Relaxed structures from a DFT study of EtNH2 adsorbed on fluorinated α-Al2O3(0001), with 15.3 bridging F per nm²

They can include metastable forms and reference structures, such as a clean host or a free molecule. Learned potentials proposed many of the starting structures, and made any amorphous part.

A slab (Al42C2F42H7NO42), relaxed in r2SCAN+rVV10 with the first 28 atoms held:
136
Lattice="12.5758 0 0 -6.2879 10.891 0 0 0 27" pbc="T T F"
F 10.91 0.639 5
F 1.387 1.123 5.001
F 3.873 1.349 5.001
F 6.419 2.195 5.001
F 9.472 2.679 5
F -0.618 2.905 5
F 1.928 3.751 5
F 4.981 4.235 5
F 7.466 4.461 5
F -2.563 5.307 5
F 0.489 5.791 5
F 2.975 6.017 5
F 5.521 6.863 5
F -4.002 7.347 5
F -1.516 7.573 5
F 1.03 8.419 5.001
F 4.082 8.903 5
F 6.568 9.129 5
F -3.462 9.975 5
F -0.409 10.459 5
F 2.077 10.684 5
Al 5.391 1.038 5.824
Al 0.899 2.593 5.824
Al 8.984 4.149 5.824
Al 4.492 5.705 5.824
Al 0.001 7.261 5.824
Al -4.49 8.817 5.824
Al 3.594 10.373 5.824
Al 2.696 0.519 6.152
Al 10.78 2.074 6.152
Al 6.289 3.631 6.152
Al 1.797 5.188 6.153
Al -2.694 6.742 6.151
Al 5.389 8.297 6.153
Al 0.901 9.853 6.154
O 4.279 0.077 7.066
O 6.777 0.557 7.065
O 9.606 0.925 7.064
O -0.212 1.631 7.066
O 2.286 2.111 7.066
O 5.112 2.48 7.066
O 7.873 3.188 7.065
O 10.371 3.668 7.065
O 0.622 4.034 7.064
O 3.381 4.744 7.066
O 5.88 5.223 7.064
O 8.706 5.591 7.065
O -1.111 6.3 7.064
O 1.389 6.781 7.069
O 4.214 7.147 7.069
O 6.976 7.856 7.064
O -3.102 8.336 7.065
O -0.276 8.704 7.066
O 2.484 9.411 7.07
O 4.982 9.891 7.066
O -4.767 10.259 7.066
Al 0.001 -0.001 7.879
Al 8.086 1.556 7.878
Al 3.593 3.112 7.879
Al -0.897 4.669 7.878
Al 7.186 6.223 7.877
Al 2.696 7.779 7.903
Al -1.794 9.336 7.88
Al 5.39 1.039 8.424
Al 0.897 2.592 8.424
Al 8.984 4.149 8.424
Al 4.49 5.707 8.425
Al 0.004 7.261 8.427
Al -4.487 8.816 8.424
Al 3.592 10.37 8.426
O 8.359 0.12 9.235
O 11.187 0.48 9.243
O 1.112 0.961 9.243
O 3.87 1.669 9.243
O 6.695 2.043 9.24
O 9.197 2.518 9.242
O -0.624 3.22 9.24
O 2.205 3.592 9.239
O 4.705 4.075 9.242
O 7.464 4.78 9.242
O -2.287 5.149 9.242
O 0.21 5.622 9.233
O 2.974 6.337 9.247
O 5.807 6.705 9.232
O 8.303 7.185 9.24
O -1.517 7.892 9.242
O 1.308 8.261 9.249
O 3.806 8.741 9.248
O 6.567 9.448 9.239
O -3.183 9.817 9.243
O -0.685 10.298 9.24
Al 1.794 5.186 10.15
Al 5.394 8.296 10.146
Al 2.696 0.518 10.162
Al 10.778 2.073 10.161
Al 6.287 3.633 10.161
Al -2.691 6.742 10.161
Al 0.9 9.857 10.155
Al 8.082 1.559 10.472
Al 3.592 3.113 10.474
Al -0.898 4.664 10.472
Al 7.191 6.225 10.471
Al 2.693 7.779 10.529
Al -1.793 9.335 10.475
Al 6.287 10.889 10.474
F 7.048 0.409 11.305
F 9.595 1.243 11.311
F -0.489 1.463 11.314
F 2.566 1.957 11.312
F 5.106 2.805 11.314
F 7.597 3.027 11.311
F -1.927 3.51 11.311
F 0.616 4.342 11.303
F 3.104 4.581 11.31
F 6.159 5.074 11.31
F 8.704 5.911 11.311
F -1.381 6.132 11.31
F 1.63 6.609 11.287
F 4.243 7.438 11.283
F 6.71 7.696 11.303
F -2.819 8.179 11.313
F -0.278 9.027 11.311
F 2.219 9.287 11.291
F 5.262 9.729 11.312
F -4.774 10.578 11.312
F -2.283 10.803 11.312
H 4.072 6.07 13.507
H 1.647 5.433 13.585
N 2.922 7.786 13.735
H 3.686 8.452 13.687
C 3.401 6.5 14.256
H 2.241 8.182 14.375
C 2.231 5.564 14.496
H 2.579 4.586 14.829
H 3.981 6.602 15.184
H 1.568 5.962 15.268

A slab (Al42C2F42H7NO42), relaxed in r2SCAN+rVV10 with the first 28 atoms held:
136
Lattice="12.5758 0 0 -6.2879 10.891 0 0 0 27" pbc="T T F"
F 10.91 0.639 5
F 1.387 1.123 5.001
F 3.873 1.349 5.001
F 6.419 2.195 5.001
F 9.472 2.679 5
F -0.618 2.905 5
F 1.928 3.751 5
F 4.981 4.235 5
F 7.466 4.461 5
F -2.563 5.307 5
F 0.489 5.791 5
F 2.975 6.017 5
F 5.521 6.863 5
F -4.002 7.347 5
F -1.516 7.573 5
F 1.03 8.419 5.001
F 4.082 8.903 5
F 6.568 9.129 5
F -3.462 9.975 5
F -0.409 10.459 5
F 2.077 10.684 5
Al 5.391 1.038 5.824
Al 0.899 2.593 5.824
Al 8.984 4.149 5.824
Al 4.492 5.705 5.824
Al 0.001 7.261 5.824
Al -4.49 8.817 5.824
Al 3.594 10.373 5.824
Al 2.696 0.519 6.152
Al 10.78 2.074 6.152
Al 6.289 3.631 6.152
Al 1.797 5.188 6.153
Al -2.694 6.742 6.151
Al 5.389 8.298 6.153
Al 0.901 9.853 6.154
O 4.28 0.077 7.066
O 6.777 0.557 7.065
O 9.605 0.925 7.065
O -0.211 1.631 7.066
O 2.287 2.111 7.066
O 5.113 2.48 7.066
O 7.873 3.188 7.065
O 10.371 3.668 7.065
O 0.622 4.035 7.065
O 3.381 4.744 7.066
O 5.88 5.223 7.064
O 8.706 5.591 7.065
O -1.111 6.3 7.064
O 1.389 6.78 7.069
O 4.214 7.147 7.069
O 6.976 7.856 7.064
O -3.102 8.336 7.065
O -0.276 8.704 7.066
O 2.484 9.411 7.069
O 4.982 9.891 7.066
O -4.766 10.259 7.066
Al 8.086 1.556 7.879
Al 3.593 3.112 7.879
Al -0.897 4.669 7.877
Al 7.186 6.223 7.878
Al 2.696 7.78 7.901
Al -1.794 9.336 7.88
Al -6.287 10.89 7.879
Al 5.39 1.039 8.425
Al 0.897 2.591 8.424
Al 8.983 4.149 8.425
Al 4.49 5.708 8.426
Al 0.004 7.262 8.426
Al -4.488 8.816 8.424
Al 3.592 10.37 8.426
O 8.359 0.119 9.236
O 11.188 0.481 9.242
O 1.112 0.961 9.243
O 3.87 1.669 9.243
O 6.695 2.042 9.241
O 9.197 2.518 9.242
O -0.623 3.221 9.24
O 2.205 3.592 9.239
O 4.705 4.075 9.243
O 7.465 4.78 9.242
O -2.286 5.149 9.242
O 0.21 5.623 9.234
O 2.973 6.337 9.246
O 5.807 6.705 9.233
O 8.303 7.184 9.24
O -1.518 7.892 9.242
O 1.308 8.26 9.249
O 3.806 8.742 9.247
O 6.567 9.448 9.238
O -3.183 9.817 9.243
O -0.685 10.297 9.241
Al 1.795 5.186 10.149
Al 5.393 8.296 10.15
Al 2.695 0.518 10.162
Al 10.778 2.072 10.162
Al 6.288 3.633 10.161
Al -2.691 6.742 10.161
Al 0.9 9.856 10.157
Al 8.082 1.558 10.473
Al 3.593 3.113 10.474
Al -0.898 4.664 10.471
Al 7.191 6.225 10.472
Al 2.697 7.782 10.524
Al -1.794 9.336 10.475
Al 6.287 10.889 10.475
F 7.048 0.408 11.305
F 9.596 1.244 11.311
F -0.488 1.465 11.313
F 2.566 1.958 11.312
F 5.106 2.805 11.314
F 7.597 3.026 11.311
F -1.926 3.511 11.311
F 0.616 4.346 11.305
F 3.102 4.581 11.311
F 6.159 5.074 11.312
F 8.704 5.911 11.311
F -1.38 6.132 11.31
F 1.635 6.611 11.291
F 4.24 7.437 11.283
F 6.713 7.697 11.302
F -2.82 8.179 11.312
F -0.28 9.025 11.313
F 2.214 9.28 11.295
F 5.262 9.73 11.309
F -4.774 10.578 11.312
F -2.282 10.803 11.312
H 4.026 6.004 13.518
H 5.284 8.175 13.576
H 1.84 7.023 13.781
N 2.691 7.573 13.799
C 3.814 6.76 14.279
H 2.524 8.338 14.444
C 5.037 7.633 14.488
H 5.9 7.035 14.782
H 3.588 6.221 15.211
H 4.857 8.368 15.278

A slab (Al42C2F42H7NO42), relaxed in r2SCAN+rVV10 with the first 28 atoms held:
136
Lattice="12.5758 0 0 -6.2879 10.891 0 0 0 27" pbc="T T F"
F 10.91 0.639 5
F 1.387 1.123 5.001
F 3.873 1.349 5.001
F 6.419 2.195 5.001
F 9.472 2.679 5
F -0.618 2.905 5
F 1.928 3.751 5
F 4.981 4.235 5
F 7.466 4.461 5
F -2.563 5.307 5
F 0.489 5.791 5
F 2.975 6.017 5
F 5.521 6.863 5
F -4.002 7.347 5
F -1.516 7.573 5
F 1.03 8.419 5.001
F 4.082 8.903 5
F 6.568 9.129 5
F -3.462 9.975 5
F -0.409 10.459 5
F 2.077 10.684 5
Al 5.391 1.038 5.824
Al 0.899 2.593 5.824
Al 8.984 4.149 5.824
Al 4.492 5.705 5.824
Al 0.001 7.261 5.824
Al -4.49 8.817 5.824
Al 3.594 10.373 5.824
Al 2.696 0.519 6.153
Al 10.78 2.075 6.153
Al 6.289 3.631 6.153
Al 1.797 5.186 6.152
Al -2.694 6.742 6.152
Al 5.391 8.298 6.152
Al 0.899 9.854 6.153
O 4.28 0.076 7.066
O 6.779 0.556 7.066
O 9.605 0.924 7.066
O -0.212 1.632 7.066
O 2.287 2.112 7.066
O 5.114 2.48 7.066
O 7.873 3.188 7.066
O 10.371 3.668 7.066
O 0.622 4.036 7.066
O 3.381 4.744 7.066
O 5.88 5.224 7.066
O 8.706 5.591 7.066
O -1.11 6.3 7.066
O 1.389 6.779 7.066
O 4.215 7.147 7.066
O 6.975 7.855 7.066
O -3.103 8.335 7.066
O -0.276 8.703 7.066
O 2.483 9.412 7.066
O 4.982 9.891 7.066
O -4.768 10.259 7.066
Al 0.001 0 7.881
Al 8.086 1.556 7.882
Al 3.594 3.112 7.88
Al -0.898 4.668 7.88
Al 7.187 6.223 7.882
Al 2.696 7.78 7.881
Al -1.796 9.335 7.881
Al 5.391 1.037 8.426
Al 0.899 2.593 8.425
Al 8.983 4.149 8.426
Al 4.493 5.705 8.426
Al 0.001 7.261 8.426
Al -4.491 8.816 8.425
Al 3.594 10.373 8.426
O 8.362 0.113 9.242
O 11.189 0.483 9.243
O 1.112 0.96 9.239
O 3.87 1.669 9.24
O 6.698 2.038 9.242
O 9.197 2.517 9.242
O -0.621 3.225 9.242
O 2.205 3.594 9.241
O 4.705 4.073 9.242
O 7.463 4.78 9.242
O -2.286 5.151 9.241
O 0.214 5.629 9.242
O 2.972 6.336 9.242
O 5.799 6.706 9.242
O 8.298 7.184 9.242
O -1.52 7.892 9.242
O 1.307 8.261 9.242
O 3.807 8.74 9.242
O 6.565 9.447 9.242
O -3.184 9.817 9.24
O -0.684 10.296 9.242
Al 2.696 0.516 10.156
Al 10.78 2.075 10.164
Al 6.29 3.63 10.163
Al 1.797 5.187 10.16
Al -2.695 6.743 10.164
Al 5.39 8.297 10.164
Al 0.899 9.854 10.164
Al 8.086 1.556 10.478
Al 3.595 3.112 10.476
Al -0.9 4.669 10.475
Al 7.187 6.223 10.477
Al 2.696 7.779 10.477
Al -1.796 9.336 10.478
Al -6.288 10.89 10.476
F 7.057 0.401 11.311
F 9.602 1.242 11.31
F -0.478 1.471 11.311
F 2.558 1.956 11.302
F 5.109 2.795 11.308
F 7.6 3.025 11.31
F -1.925 3.512 11.311
F 0.615 4.354 11.31
F 3.106 4.578 11.312
F 6.157 5.067 11.31
F 8.702 5.91 11.31
F -1.383 6.137 11.31
F 1.667 6.623 11.311
F 4.21 7.465 11.311
F 6.701 7.692 11.31
F -2.826 8.182 11.31
F -0.281 9.022 11.312
F 2.21 9.247 11.311
F 5.26 9.736 11.31
F -4.772 10.577 11.309
F -2.283 10.806 11.308
H 1.205 2.702 13.262
H 3.622 2.884 13.646
H 2.526 0.612 13.685
H 1.533 4.1 14.015
N 1.533 3.094 14.137
C 2.884 2.612 14.419
C 2.878 1.105 14.594
H 3.88 0.73 14.809
H 3.221 3.088 15.344
H 2.213 0.819 15.41
